Relaxed structures from a DFT study of S on C's site at the C core of the basal 90° Shockley partial in SiC (P63mc)

They can include metastable forms and reference structures, such as a clean host or a free molecule. Learned potentials proposed many of the starting structures, and made any amorphous part.

The defect in the dipole's cell (C447SSi448), relaxed in r2SCAN:
896
Lattice="19.5527 -20.1928 -1.5565 17.7566 20.1928 1.5522 0 0 12.3107" pbc="T T T"
Si 8.977 -2.43 -0.168
C 17.566 -17.965 -0.024
Si 19.355 -17.342 -0.022
C 19.444 -15.447 -0.02
Si 15.932 -14.796 -0.018
Si 21.23 -14.82 -0.021
C 15.966 -12.907 -0.016
C 21.277 -12.917 -0.018
Si 14.202 -12.278 -0.014
Si 19.505 -12.286 -0.017
Si 24.841 -12.302 -0.021
C 14.205 -10.407 -0.013
C 19.519 -10.394 -0.014
C 24.862 -10.394 -0.016
Si 12.43 -9.798 -0.014
Si 17.74 -9.766 -0.012
Si 23.079 -9.751 -0.014
Si 28.431 -9.759 -0.016
C 12.419 -7.929 -0.019
C 17.723 -7.875 -0.009
C 23.076 -7.842 -0.01
C 28.441 -7.832 -0.01
Si 8.883 -7.344 -0.027
Si 14.177 -7.293 -0.011
Si 19.491 -7.24 -0.009
Si 24.857 -7.195 -0.009
Si 30.234 -7.206 -0.019
C 8.891 -5.491 -0.049
C 14.145 -5.419 -0.008
C 19.442 -5.351 -0.006
C 24.83 -5.285 -0.004
C 30.26 -5.29 -0.024
Si 10.656 -4.905 -0.011
Si 5.413 -4.79 -0.024
Si 15.886 -4.755 -0.004
Si 21.205 -4.705 -0.008
Si 32.081 -4.69 -0.017
Si 26.619 -4.617 0.029
C 10.672 -3.078 0.001
C 5.487 -2.915 -0.03
C 15.797 -2.864 0.002
C 21.093 -2.81 -0.01
C 32.159 -2.785 -0.023
Si 14.017 -2.268 0.005
Si 3.777 -2.223 -0.018
Si 19.276 -2.198 -0.003
Si 24.644 -2.114 0.012
Si 30.372 -2.109 -0.034
C 13.833 -0.376 0.019
C 19.067 -0.313 0.001
C 35.993 -0.303 -0.018
Si 5.753 0.244 0.03
C 26.564 -2.684 0.089
Si 12.047 0.194 0.057
Si 27.167 0.538 0.369
Si 9.493 -0.151 1.275
C 8.101 -2.964 1.419
Si 25.078 0.537 1.403
S 8.895 2.026 1.45
C 20.215 -17.977 1.52
Si 22.019 -17.36 1.521
C 22.105 -15.46 1.52
C 16.798 -15.433 1.519
Si 18.574 -14.807 1.518
Si 23.9 -14.84 1.52
C 13.322 -12.885 1.525
C 18.618 -12.911 1.521
C 23.945 -12.93 1.52
Si 16.851 -12.282 1.522
Si 22.168 -12.289 1.521
C 11.548 -10.414 1.527
C 16.859 -10.4 1.525
C 22.187 -10.39 1.524
C 27.537 -10.408 1.523
Si 9.772 -9.807 1.524
Si 15.084 -9.781 1.527
Si 20.404 -9.759 1.526
Si 25.757 -9.75 1.524
C 9.768 -7.944 1.514
C 15.067 -7.899 1.529
C 20.392 -7.86 1.529
C 25.762 -7.83 1.528
Si 11.538 -7.341 1.526
Si 16.827 -7.26 1.531
Si 22.167 -7.223 1.529
Si 27.548 -7.186 1.533
C 11.53 -5.489 1.529
C 6.269 -5.434 1.511
C 16.781 -5.375 1.535
C 22.121 -5.329 1.532
C 27.557 -5.268 1.545
Si 8.039 -4.834 1.478
Si 13.264 -4.811 1.534
Si 18.533 -4.727 1.534
Si 23.894 -4.674 1.533
Si 29.384 -4.656 1.529
C 2.89 -2.857 1.527
C 13.218 -2.928 1.543
C 18.424 -2.834 1.537
C 23.779 -2.78 1.535
C 29.452 -2.76 1.529
Si 11.455 -2.379 1.54
Si 6.387 -2.235 1.49
Si 16.623 -2.222 1.547
Si 21.943 -2.173 1.534
Si 33.113 -2.174 1.52
C 6.462 -0.425 1.5
C 1.321 -0.312 1.536
C 21.697 -0.291 1.532
C 33.35 -0.282 1.493
Si 3.133 0.297 1.538
Si 19.9 0.329 1.544
Si 35.15 0.335 1.513
Si 29.92 0.394 1.519
C 3.329 2.199 1.532
C 19.727 2.221 1.545
Si 5.138 2.812 1.525
Si 10.978 2.806 1.547
Si 21.47 2.868 1.541
Si 31.85 2.893 1.537
C 5.225 4.712 1.529
C 10.692 4.659 1.54
C 16.07 4.711 1.546
C 21.396 4.752 1.545
C 31.914 4.778 1.538
Si 7.021 5.318 1.514
Si 12.49 5.331 1.545
Si 17.842 5.357 1.544
Si 28.422 5.458 1.545
C 7.069 7.232 1.529
C 12.443 7.23 1.543
C 17.798 7.252 1.543
C 23.118 7.286 1.547
C 28.422 7.321 1.541
Si 10.651 7.854 1.54
Si 16.015 7.872 1.544
Si 21.342 7.893 1.544
Si 26.648 7.917 1.547
C 10.655 9.769 1.542
C 16.007 9.766 1.543
C 21.33 9.771 1.541
C 26.642 9.777 1.539
Si 14.231 10.404 1.543
Si 19.56 10.403 1.541
Si 24.868 10.39 1.54
C 14.252 12.308 1.544
C 19.574 12.292 1.54
C 24.868 12.257 1.534
Si 16.042 12.932 1.542
Si 21.351 12.91 1.537
C 16.095 14.825 1.542
C 21.392 14.79 1.535
Si 17.893 15.454 1.541
C 17.999 17.35 1.542
Si 16.251 17.995 1.541
Si 27.66 -2.093 1.605
C 11.29 -0.494 1.554
C 16.407 -0.335 1.563
Si 14.583 0.268 1.595
C 14.391 2.169 1.56
C 30.076 2.287 1.554
C 24.907 2.388 1.551
Si 16.164 2.818 1.552
Si 26.658 2.992 1.6
C 26.661 4.847 1.572
Si 23.146 5.408 1.551
C 28.151 -0.24 1.734
C 8.919 -0.576 2.866
Si 8.887 -7.334 3.048
C 8.895 -5.477 3.029
Si 8.927 -2.361 2.991
Si 24.685 -2.118 3.044
C 30.812 -0.25 3.009
C 24.412 -0.236 3
Si 5.809 0.228 3.042
Si 32.555 0.36 3.044
C 17.561 -17.963 3.055
Si 19.35 -17.339 3.056
C 19.44 -15.445 3.057
Si 15.941 -14.782 3.059
Si 21.226 -14.817 3.057
C 15.973 -12.899 3.062
C 21.274 -12.915 3.059
Si 14.205 -12.28 3.065
Si 19.503 -12.285 3.061
Si 24.841 -12.298 3.058
C 14.207 -10.409 3.067
C 19.517 -10.394 3.064
C 24.863 -10.391 3.062
Si 12.432 -9.802 3.066
Si 17.739 -9.767 3.066
Si 28.431 -9.757 3.065
Si 23.079 -9.75 3.064
C 12.424 -7.937 3.065
C 17.722 -7.876 3.069
C 23.076 -7.841 3.067
C 28.441 -7.83 3.072
Si 14.178 -7.293 3.069
Si 19.489 -7.241 3.069
Si 24.858 -7.196 3.067
Si 30.235 -7.205 3.073
C 14.146 -5.419 3.074
C 19.44 -5.352 3.073
C 24.833 -5.288 3.068
C 30.262 -5.29 3.081
Si 10.654 -4.87 3.063
Si 5.427 -4.78 3.054
Si 15.883 -4.752 3.076
Si 21.203 -4.707 3.071
Si 32.087 -4.697 3.069
Si 26.622 -4.619 3.074
C 10.661 -3.019 3.077
C 5.523 -2.902 3.051
C 15.788 -2.859 3.085
C 21.086 -2.815 3.072
C 32.179 -2.804 3.071
C 26.572 -2.688 3.076
Si 13.997 -2.26 3.098
Si 3.803 -2.224 3.062
Si 19.271 -2.2 3.077
Si 30.41 -2.113 3.065
C 3.967 -0.33 3.093
C 19.054 -0.315 3.076
C 35.987 -0.301 3.064
Si 0.489 0.321 3.078
Si 17.255 0.307 3.092
Si 22.557 0.362 3.05
C 11.676 2.091 3.121
C 6.013 2.162 3.072
C 17.075 2.202 3.089
C 22.354 2.248 3.082
C 32.701 2.254 3.069
C 27.521 2.377 3.145
Si 13.483 2.765 3.113
Si 18.829 2.844 3.082
Si 24.069 2.932 3.101
Si 34.474 2.87 3.066
Si 29.27 2.998 3.088
C 7.93 4.672 3.053
C 13.378 4.672 3.087
C 18.742 4.732 3.083
C 24.028 4.803 3.1
C 29.295 4.85 3.079
Si 9.758 5.28 3.087
Si 15.163 5.333 3.087
Si 20.502 5.378 3.083
Si 25.78 5.447 3.106
Si 31.064 5.435 3.077
C 9.753 7.203 3.078
C 15.121 7.237 3.083
C 20.463 7.266 3.082
C 25.767 7.313 3.09
Si 7.971 7.868 3.073
Si 13.335 7.864 3.086
Si 18.685 7.883 3.082
Si 23.993 7.909 3.085
Si 29.307 7.917 3.081
C 13.331 9.767 3.083
C 18.673 9.769 3.08
C 23.984 9.775 3.079
Si 11.553 10.419 3.081
Si 16.901 10.403 3.081
Si 22.214 10.402 3.079
C 11.568 12.341 3.083
C 16.921 12.3 3.08
C 22.223 12.282 3.076
Si 18.704 12.926 3.079
Si 23.998 12.889 3.072
Si 13.367 12.952 3.081
C 18.757 14.814 3.078
C 13.411 14.85 3.08
Si 20.546 15.443 3.076
Si 15.222 15.468 3.08
C 15.323 17.365 3.079
Si 18.91 17.985 3.082
C 13.711 -0.377 3.152
Si 11.783 0.156 3.212
Si 7.759 2.815 3.23
Si 27.87 0.564 3.439
Si 8.425 0.181 4.375
C 8.093 -3.008 4.533
Si 29.963 0.54 4.467
C 20.208 -17.974 4.593
Si 22.009 -17.353 4.597
C 22.101 -15.455 4.594
C 16.794 -15.434 4.597
Si 18.571 -14.806 4.597
Si 23.897 -14.836 4.595
C 13.319 -12.892 4.604
C 18.616 -12.91 4.599
C 23.943 -12.927 4.595
Si 16.851 -12.281 4.602
Si 22.167 -12.287 4.597
C 11.549 -10.415 4.605
C 16.858 -10.399 4.605
C 22.187 -10.388 4.602
C 27.537 -10.404 4.601
Si 9.773 -9.809 4.599
Si 15.083 -9.779 4.606
Si 20.405 -9.757 4.603
Si 25.757 -9.746 4.602
C 9.769 -7.948 4.587
C 15.066 -7.897 4.609
C 20.393 -7.858 4.607
C 25.76 -7.826 4.606
Si 11.536 -7.338 4.6
Si 16.826 -7.259 4.609
Si 22.169 -7.219 4.606
Si 27.544 -7.176 4.612
C 11.526 -5.484 4.603
C 6.268 -5.448 4.59
C 16.779 -5.374 4.615
C 22.128 -5.323 4.609
C 27.534 -5.244 4.623
Si 8.038 -4.862 4.569
Si 13.26 -4.81 4.615
Si 18.532 -4.727 4.613
Si 23.905 -4.667 4.606
Si 29.338 -4.605 4.606
C 2.895 -2.855 4.603
C 13.208 -2.929 4.633
C 18.422 -2.835 4.617
C 23.813 -2.765 4.598
C 29.334 -2.632 4.6
Si 6.411 -2.275 4.584
Si 16.623 -2.221 4.624
Si 21.955 -2.171 4.604
Si 33.124 -2.175 4.601
C 6.621 -0.378 4.642
C 1.346 -0.312 4.625
C 16.416 -0.334 4.631
C 21.697 -0.292 4.581
C 33.35 -0.283 4.598
Si 3.172 0.298 4.639
Si 19.898 0.328 4.605
Si 35.147 0.337 4.605
Si 25.118 0.388 4.599
C 8.784 2.094 4.567
C 3.337 2.197 4.626
C 14.408 2.172 4.642
C 19.722 2.221 4.62
C 24.955 2.286 4.632
C 30.133 2.389 4.616
Si 10.678 2.686 4.628
Si 5.15 2.789 4.639
Si 16.17 2.821 4.63
Si 21.463 2.868 4.618
Si 31.883 2.936 4.61
C 10.654 4.619 4.622
C 5.236 4.701 4.618
C 16.073 4.712 4.624
C 21.393 4.753 4.621
C 26.659 4.834 4.647
C 31.934 4.807 4.613
Si 7.034 5.329 4.622
Si 12.455 5.295 4.625
Si 17.843 5.358 4.622
Si 23.14 5.42 4.626
Si 28.422 5.447 4.628
C 7.07 7.24 4.612
C 12.434 7.214 4.62
C 17.799 7.253 4.62
C 23.114 7.294 4.623
C 28.423 7.314 4.622
Si 10.651 7.856 4.619
Si 16.015 7.872 4.621
Si 21.34 7.897 4.62
Si 26.649 7.916 4.625
C 10.656 9.771 4.619
C 16.007 9.766 4.619
C 21.329 9.774 4.617
C 26.643 9.775 4.616
Si 14.231 10.406 4.62
Si 19.561 10.405 4.618
Si 24.869 10.392 4.616
C 14.252 12.312 4.62
C 19.577 12.295 4.617
C 24.871 12.262 4.609
Si 16.043 12.933 4.619
Si 21.355 12.915 4.614
C 16.096 14.826 4.618
C 21.401 14.797 4.612
Si 17.894 15.456 4.617
C 18 17.353 4.62
Si 16.25 17.996 4.619
Si 11.437 -2.393 4.651
Si 27.38 -2.064 4.671
Si 14.603 0.273 4.65
Si 26.665 2.974 4.673
C 26.892 -0.233 4.797
C 11.045 -0.561 4.896
C 9.5 -0.549 5.655
Si 8.989 -2.386 6.016
C 17.56 -17.964 6.128
Si 19.346 -17.338 6.129
C 19.439 -15.444 6.133
Si 15.931 -14.796 6.137
Si 21.223 -14.814 6.132
C 15.966 -12.907 6.14
C 21.273 -12.912 6.135
Si 14.202 -12.279 6.141
Si 19.503 -12.284 6.138
Si 24.842 -12.298 6.133
C 14.205 -10.407 6.144
C 19.517 -10.393 6.142
C 24.862 -10.39 6.139
Si 12.43 -9.798 6.145
Si 17.739 -9.765 6.143
Si 28.432 -9.755 6.14
Si 23.079 -9.749 6.141
C 12.418 -7.928 6.146
C 17.723 -7.874 6.147
C 23.076 -7.841 6.145
C 28.441 -7.83 6.145
Si 8.887 -7.355 6.125
Si 14.175 -7.29 6.149
Si 19.49 -7.24 6.147
Si 24.857 -7.194 6.146
Si 30.234 -7.205 6.137
C 8.899 -5.511 6.105
C 19.442 -5.35 6.15
C 30.259 -5.289 6.131
Si 10.654 -4.9 6.149
Si 5.419 -4.798 6.124
Si 21.205 -4.705 6.147
Si 32.08 -4.69 6.138
C 5.505 -2.91 6.119
C 21.093 -2.81 6.146
C 32.158 -2.785 6.131
Si 3.798 -2.231 6.145
Si 30.371 -2.108 6.121
C 24.235 -0.261 6.103
C 35.996 -0.303 6.136
C 30.632 -0.217 6.073
Si 0.483 0.324 6.147
Si 22.493 0.352 6.13
Si 32.484 0.37 6.115
C 32.686 2.256 6.147
Si 7.935 2.726 6.141
Si 34.467 2.868 6.146
C 7.946 4.655 6.142
Si 23.996 12.88 6.148
C 14.141 -5.414 6.157
C 24.83 -5.284 6.151
Si 15.883 -4.752 6.156
Si 26.619 -4.617 6.185
C 10.668 -3.071 6.173
C 15.789 -2.861 6.166
C 26.564 -2.684 6.245
Si 14.005 -2.261 6.174
Si 19.274 -2.198 6.153
Si 24.644 -2.114 6.166
C 13.802 -0.371 6.2
C 4.048 -0.337 6.199
C 19.064 -0.312 6.156
Si 5.932 0.241 6.231
Si 17.25 0.309 6.172
C 6.08 2.15 6.177
C 11.687 2.114 6.162
C 17.073 2.203 6.17
C 22.346 2.248 6.152
C 27.51 2.354 6.224
Si 13.466 2.788 6.167
Si 18.829 2.842 6.163
Si 24.064 2.937 6.154
Si 29.263 2.946 6.171
C 13.381 4.684 6.163
C 18.742 4.73 6.161
C 24.026 4.805 6.158
C 29.288 4.819 6.165
Si 9.752 5.286 6.158
Si 15.162 5.338 6.161
Si 20.502 5.377 6.161
Si 25.78 5.445 6.179
Si 31.058 5.423 6.155
C 9.754 7.212 6.156
C 15.123 7.239 6.159
C 20.463 7.266 6.159
C 25.767 7.311 6.166
Si 7.973 7.874 6.154
Si 13.335 7.86 6.159
Si 18.685 7.883 6.159
Si 23.993 7.908 6.162
Si 29.307 7.917 6.159
C 13.333 9.764 6.158
C 18.673 9.769 6.157
C 23.984 9.774 6.155
Si 11.555 10.415 6.159
Si 16.901 10.403 6.158
Si 22.214 10.399 6.155
C 11.574 12.331 6.161
C 16.921 12.3 6.157
C 22.222 12.279 6.153
Si 13.37 12.949 6.161
Si 18.704 12.926 6.155
C 13.416 14.847 6.162
C 18.758 14.814 6.155
Si 20.547 15.443 6.151
Si 15.225 15.467 6.158
C 15.329 17.364 6.159
Si 18.915 17.984 6.159
Si 12.004 0.21 6.262
Si 27.167 0.538 6.524
Si 9.427 0.191 7.423
C 8.076 -3.034 7.543
Si 8.034 -4.88 7.622
C 33.344 -0.282 7.644
Si 25.078 0.537 7.558
C 8.964 2.095 7.601
C 20.201 -17.974 7.665
Si 22.001 -17.351 7.661
C 22.098 -15.453 7.667
C 16.797 -15.433 7.675
Si 18.573 -14.806 7.673
Si 23.893 -14.832 7.66
C 13.322 -12.886 7.681
C 18.617 -12.91 7.677
C 23.941 -12.925 7.67
Si 16.851 -12.282 7.678
Si 22.166 -12.286 7.674
C 11.548 -10.416 7.683
C 16.859 -10.4 7.681
C 22.186 -10.388 7.679
C 27.537 -10.403 7.678
Si 9.773 -9.809 7.681
Si 15.083 -9.78 7.683
Si 20.404 -9.758 7.681
Si 25.757 -9.748 7.678
C 9.768 -7.947 7.672
C 15.068 -7.899 7.685
C 20.392 -7.86 7.685
C 25.761 -7.828 7.683
Si 11.534 -7.333 7.688
Si 16.827 -7.259 7.687
Si 22.167 -7.222 7.684
Si 27.548 -7.185 7.689
C 6.259 -5.452 7.666
C 11.519 -5.473 7.697
C 16.781 -5.374 7.692
C 22.122 -5.329 7.687
C 27.557 -5.268 7.7
Si 13.25 -4.795 7.694
Si 18.533 -4.727 7.69
Si 23.894 -4.674 7.688
Si 29.384 -4.656 7.685
C 2.886 -2.866 7.676
C 13.183 -2.903 7.712
C 18.424 -2.833 7.693
C 23.78 -2.78 7.69
C 29.452 -2.76 7.684
Si 6.378 -2.353 7.672
Si 11.41 -2.32 7.705
Si 16.623 -2.219 7.704
Si 21.945 -2.173 7.689
Si 33.111 -2.174 7.673
C 1.326 -0.313 7.683
C 16.406 -0.332 7.721
C 21.699 -0.291 7.686
Si 3.135 0.305 7.69
Si 14.586 0.279 7.75
Si 19.902 0.329 7.697
Si 35.141 0.337 7.662
Si 29.919 0.393 7.674
C 3.328 2.203 7.686
C 14.384 2.175 7.717
C 19.729 2.222 7.699
C 30.076 2.287 7.709
C 24.908 2.388 7.706
Si 5.153 2.803 7.683
Si 10.75 2.754 7.69
Si 16.158 2.821 7.707
Si 21.471 2.868 7.696
Si 31.849 2.892 7.692
C 5.231 4.709 7.683
C 10.684 4.659 7.696
C 16.068 4.712 7.701
C 21.396 4.752 7.7
C 26.661 4.847 7.727
C 31.914 4.778 7.693
Si 7.038 5.319 7.67
Si 12.468 5.315 7.701
Si 17.84 5.358 7.699
Si 23.147 5.408 7.705
Si 28.422 5.457 7.701
C 7.068 7.239 7.686
C 12.441 7.226 7.698
C 17.798 7.253 7.698
C 23.118 7.286 7.701
C 28.423 7.32 7.697
Si 10.653 7.856 7.696
Si 16.014 7.872 7.698
Si 21.343 7.893 7.698
Si 26.649 7.917 7.703
C 10.656 9.772 7.698
C 16.007 9.766 7.697
C 21.33 9.77 7.695
C 26.643 9.776 7.695
Si 14.23 10.403 7.698
Si 19.561 10.402 7.695
Si 24.867 10.388 7.694
C 14.251 12.308 7.699
C 19.575 12.292 7.694
C 24.868 12.255 7.688
Si 16.042 12.932 7.697
Si 21.352 12.909 7.691
C 16.096 14.825 7.696
C 21.396 14.79 7.688
Si 17.894 15.453 7.694
C 18 17.348 7.695
Si 16.252 17.995 7.695
Si 27.66 -2.093 7.76
C 11.186 -0.426 7.797
Si 26.659 2.992 7.755
C 6.75 -0.516 7.887
C 28.15 -0.24 7.89
C 8.278 -0.531 8.664
Si 8.809 -2.365 9.083
Si 7.917 2.714 9.113
C 17.56 -17.965 9.21
Si 19.349 -17.34 9.209
C 19.44 -15.446 9.212
Si 15.942 -14.783 9.216
Si 21.225 -14.817 9.21
C 15.973 -12.899 9.218
C 21.274 -12.914 9.214
Si 14.204 -12.28 9.221
Si 19.503 -12.285 9.216
Si 24.84 -12.299 9.209
C 14.206 -10.409 9.222
C 19.518 -10.394 9.22
C 24.862 -10.392 9.217
Si 12.432 -9.8 9.221
Si 17.739 -9.768 9.221
Si 23.079 -9.75 9.219
Si 28.431 -9.758 9.22
C 12.423 -7.934 9.219
C 17.723 -7.876 9.224
C 23.076 -7.841 9.222
C 28.441 -7.831 9.228
Si 8.885 -7.341 9.205
Si 14.178 -7.29 9.222
Si 19.49 -7.241 9.224
Si 24.858 -7.196 9.223
Si 30.234 -7.205 9.229
C 8.883 -5.483 9.185
C 14.144 -5.414 9.226
C 19.441 -5.352 9.227
C 24.833 -5.288 9.224
C 30.261 -5.29 9.236
Si 5.41 -4.812 9.214
Si 10.623 -4.841 9.215
Si 15.883 -4.751 9.231
Si 21.204 -4.707 9.226
Si 32.087 -4.698 9.224
Si 26.622 -4.62 9.229
C 5.49 -2.934 9.213
C 10.58 -2.947 9.23
C 15.785 -2.857 9.24
C 21.089 -2.815 9.227
C 32.178 -2.804 9.226
C 26.572 -2.688 9.232
Si 3.776 -2.244 9.216
Si 19.275 -2.199 9.231
Si 24.685 -2.118 9.199
Si 30.41 -2.113 9.22
C 3.944 -0.343 9.228
C 19.06 -0.315 9.229
C 30.811 -0.251 9.165
C 35.972 -0.301 9.208
C 24.412 -0.236 9.155
Si 0.465 0.324 9.216
Si 17.265 0.31 9.243
Si 22.557 0.362 9.205
Si 32.554 0.359 9.199
C 6.039 2.141 9.202
C 17.078 2.205 9.24
C 22.354 2.248 9.237
C 32.7 2.253 9.225
Si 18.831 2.846 9.236
Si 34.472 2.87 9.221
Si 29.271 2.998 9.244
C 7.94 4.645 9.187
C 13.376 4.679 9.242
C 18.743 4.733 9.237
C 29.295 4.849 9.235
Si 9.749 5.28 9.223
Si 15.16 5.336 9.241
Si 20.502 5.378 9.237
Si 31.065 5.434 9.233
C 9.751 7.208 9.234
C 15.121 7.239 9.238
C 20.463 7.266 9.237
C 25.768 7.312 9.246
Si 7.972 7.873 9.224
Si 13.333 7.861 9.238
Si 18.685 7.883 9.236
Si 23.993 7.908 9.24
Si 29.307 7.915 9.237
C 13.331 9.766 9.238
C 18.673 9.768 9.234
C 23.983 9.773 9.234
Si 11.553 10.419 9.237
Si 16.9 10.402 9.235
Si 22.212 10.396 9.233
C 11.567 12.342 9.239
C 16.92 12.299 9.235
C 22.218 12.275 9.231
Si 18.702 12.923 9.233
Si 23.992 12.874 9.226
Si 13.367 12.951 9.236
C 13.41 14.85 9.235
C 18.754 14.811 9.232
Si 20.542 15.434 9.228
Si 15.221 15.467 9.234
C 15.321 17.364 9.231
Si 18.907 17.982 9.232
Si 13.995 -2.254 9.252
C 13.724 -0.369 9.311
Si 5.741 0.238 9.259
C 11.661 2.115 9.266
C 27.521 2.376 9.301
Si 13.458 2.78 9.255
Si 24.07 2.932 9.256
C 24.028 4.803 9.255
Si 25.78 5.447 9.261
Si 11.844 0.208 9.374
Si 27.87 0.564 9.595
Si 8.294 0.183 10.489
Si 29.963 0.539 10.623
C 20.211 -17.977 10.747
Si 22.011 -17.357 10.746
C 22.103 -15.458 10.747
Si 23.896 -14.836 10.741
C 23.944 -12.928 10.748
C 9.767 -7.943 10.746
Si 11.533 -7.331 10.749
C 6.256 -5.459 10.749
C 11.518 -5.47 10.743
Si 8.018 -4.87 10.719
C 8.046 -3.008 10.666
C 21.699 -0.292 10.736
C 8.762 2.074 10.66
C 3.312 2.202 10.75
Si 5.122 2.806 10.73
C 5.226 4.71 10.75
Si 7.03 5.325 10.723
C 16.796 -15.435 10.754
Si 18.574 -14.809 10.754
C 13.319 -12.892 10.759
C 18.618 -12.912 10.756
Si 16.852 -12.282 10.758
Si 22.167 -12.288 10.753
C 11.548 -10.414 10.759
C 16.859 -10.4 10.76
C 22.187 -10.389 10.757
C 27.536 -10.41 10.755
Si 9.772 -9.807 10.757
Si 15.084 -9.78 10.76
Si 20.405 -9.758 10.759
Si 25.757 -9.749 10.757
C 15.068 -7.898 10.761
C 20.394 -7.858 10.762
C 25.76 -7.828 10.762
Si 16.828 -7.26 10.763
Si 22.17 -7.22 10.762
Si 27.544 -7.177 10.767
C 16.782 -5.375 10.767
C 22.129 -5.324 10.764
C 27.534 -5.244 10.779
Si 13.258 -4.809 10.765
Si 18.534 -4.728 10.767
Si 23.905 -4.667 10.762
Si 29.338 -4.605 10.761
C 2.877 -2.864 10.754
C 13.197 -2.927 10.777
C 18.426 -2.835 10.77
C 23.813 -2.765 10.754
C 29.335 -2.632 10.756
Si 11.428 -2.381 10.794
Si 6.357 -2.293 10.757
Si 16.63 -2.221 10.775
Si 21.956 -2.171 10.759
Si 33.123 -2.175 10.756
Si 27.38 -2.064 10.827
C 6.534 -0.395 10.802
C 1.299 -0.313 10.752
C 16.433 -0.333 10.78
C 33.349 -0.283 10.754
Si 3.096 0.304 10.759
Si 14.632 0.279 10.797
Si 19.9 0.329 10.759
Si 35.145 0.336 10.759
Si 25.118 0.388 10.755
C 14.415 2.177 10.781
C 19.723 2.221 10.774
C 24.955 2.286 10.787
C 30.134 2.389 10.772
Si 10.678 2.685 10.766
Si 16.176 2.825 10.779
Si 21.464 2.868 10.773
Si 31.884 2.935 10.767
Si 26.665 2.974 10.829
C 10.647 4.615 10.773
C 16.076 4.715 10.777
C 21.393 4.754 10.776
C 26.659 4.833 10.803
C 31.934 4.807 10.769
Si 12.454 5.295 10.775
Si 17.845 5.36 10.776
Si 23.14 5.42 10.782
Si 28.422 5.446 10.784
C 7.069 7.237 10.758
C 12.432 7.213 10.776
C 17.8 7.254 10.775
C 23.114 7.294 10.779
C 28.423 7.313 10.777
Si 10.649 7.854 10.772
Si 16.016 7.873 10.775
Si 21.34 7.895 10.776
Si 26.649 7.916 10.782
C 10.655 9.77 10.775
C 16.007 9.766 10.775
C 21.328 9.771 10.773
C 26.643 9.775 10.773
Si 14.231 10.406 10.775
Si 19.558 10.401 10.774
Si 24.868 10.389 10.772
C 14.251 12.311 10.775
C 19.572 12.29 10.772
C 24.868 12.257 10.766
Si 16.042 12.932 10.774
Si 21.348 12.904 10.77
C 16.093 14.825 10.773
C 21.388 14.783 10.767
Si 17.891 15.453 10.771
C 17.993 17.349 10.768
Si 16.244 17.995 10.77
C 11.038 -0.547 11
C 26.892 -0.233 10.953
C 9.496 -0.587 11.673
Si 7.743 2.793 12.047
C 30.634 -0.218 12.229
C 3.916 -0.326 12.281
C 24.234 -0.261 12.259
Si 0.479 0.321 12.303
Si 17.255 0.308 12.327
Si 22.492 0.352 12.286
Si 32.488 0.37 12.272
C 11.717 2.107 12.302
C 5.99 2.17 12.278
C 17.074 2.202 12.323
C 22.345 2.248 12.308
C 32.689 2.255 12.304
Si 13.502 2.791 12.308
Si 18.831 2.842 12.317
Si 24.064 2.936 12.309
Si 29.263 2.946 12.327
Si 34.47 2.866 12.304
C 7.925 4.658 12.275
C 13.387 4.686 12.315
C 18.742 4.731 12.316
C 24.025 4.805 12.314
C 29.288 4.818 12.321
Si 9.751 5.277 12.296
Si 15.169 5.341 12.314
Si 20.502 5.377 12.316
Si 25.78 5.444 12.335
Si 31.058 5.423 12.311
C 9.751 7.201 12.312
C 15.124 7.241 12.314
C 20.463 7.265 12.316
C 25.767 7.311 12.322
Si 7.97 7.867 12.304
Si 13.336 7.862 12.31
Si 18.685 7.882 12.315
Si 23.993 7.908 12.318
Si 29.307 7.918 12.313
C 13.333 9.765 12.313
C 18.673 9.768 12.314
C 23.983 9.774 12.312
Si 11.555 10.414 12.314
Si 16.9 10.402 12.314
Si 22.212 10.396 12.312
C 11.574 12.33 12.316
C 16.918 12.299 12.313
C 22.217 12.274 12.309
Si 13.37 12.949 12.316
Si 18.701 12.923 12.312
Si 23.992 12.872 12.306
C 13.416 14.847 12.317
C 18.751 14.811 12.31
Si 20.539 15.436 12.308
Si 15.225 15.466 12.314
C 15.329 17.364 12.314
Si 18.899 17.982 12.308
C 27.51 2.354 12.38
